Relaxed crystal structures

Ru3Al2Ge4 (Cmcm), relaxed in r2SCAN:
{"group": "Cmcm", "cell": {"a": 3.839, "b": 13.063, "c": 10.839}, "sites": [["Ru", "4c", 0, 0.1455, 0.25], ["Ru", "8f", 0, 0.3564, 0.1218], ["Al", "8f", 0, 0.4443, 0.6071], ["Ge", "4c", 0, 0.7635, 0.25], ["Ge", "4c", 0, 0.9576, 0.25], ["Ge", "8f", 0, 0.1762, 0.0192]]}

Ru3Al2Si4 (Cmcm), relaxed in r2SCAN:
{"group": "Cmcm", "cell": {"a": 3.783, "b": 12.628, "c": 10.549}, "sites": [["Ru", "4c", 0, 0.1496, 0.25], ["Ru", "8f", 0, 0.3531, 0.1211], ["Al", "8f", 0, 0.4413, 0.6079], ["Si", "4c", 0, 0.7656, 0.25], ["Si", "4c", 0, 0.9579, 0.25], ["Si", "8f", 0, 0.1804, 0.0146]]}

Fe3Ga2Si4 (Cmcm), relaxed in r2SCAN:
{"group": "Cmcm", "cell": {"a": 3.6, "b": 12.177, "c": 10.068}, "sites": [["Fe", "4c", 0, 0.1472, 0.25], ["Fe", "8f", 0, 0.3484, 0.1268], ["Ga", "8f", 0, 0.4444, 0.6067], ["Si", "4c", 0, 0.7599, 0.25], ["Si", "4c", 0, 0.9537, 0.25], ["Si", "8f", 0, 0.1816, 0.0146]]}

Fe3Al2Ge4 (Cmcm), relaxed in r2SCAN:
{"group": "Cmcm", "cell": {"a": 3.607, "b": 13.141, "c": 10.568}, "sites": [["Fe", "4c", 0, 0.1382, 0.25], ["Fe", "8f", 0, 0.3551, 0.1245], ["Al", "8f", 0, 0.4478, 0.6099], ["Ge", "4c", 0, 0.7551, 0.25], ["Ge", "4c", 0, 0.9539, 0.25], ["Ge", "8f", 0, 0.1794, 0.0273]]}

Fe3Al2Ge4 (Cmcm), relaxed in PBEsol:
{"group": "Cmcm", "cell": {"a": 3.708, "b": 12.558, "c": 10.31}, "sites": [["Fe", "4c", 0, 0.1438, 0.25], ["Fe", "8f", 0, 0.3523, 0.1266], ["Al", "8f", 0, 0.4456, 0.6095], ["Ge", "4c", 0, 0.7556, 0.25], ["Ge", "4c", 0, 0.9542, 0.25], ["Ge", "8f", 0, 0.1758, 0.0171]]}

Fe3Al2Sn4 (Cmcm), relaxed in r2SCAN:
{"group": "Cmcm", "cell": {"a": 3.864, "b": 14.646, "c": 11.311}, "sites": [["Fe", "4c", 0, 0.1235, 0.25], ["Fe", "8f", 0, 0.3572, 0.1255], ["Al", "8f", 0, 0.4562, 0.6093], ["Sn", "4c", 0, 0.7489, 0.25], ["Sn", "4c", 0, 0.9478, 0.25], ["Sn", "8f", 0, 0.1736, 0.0276]]}
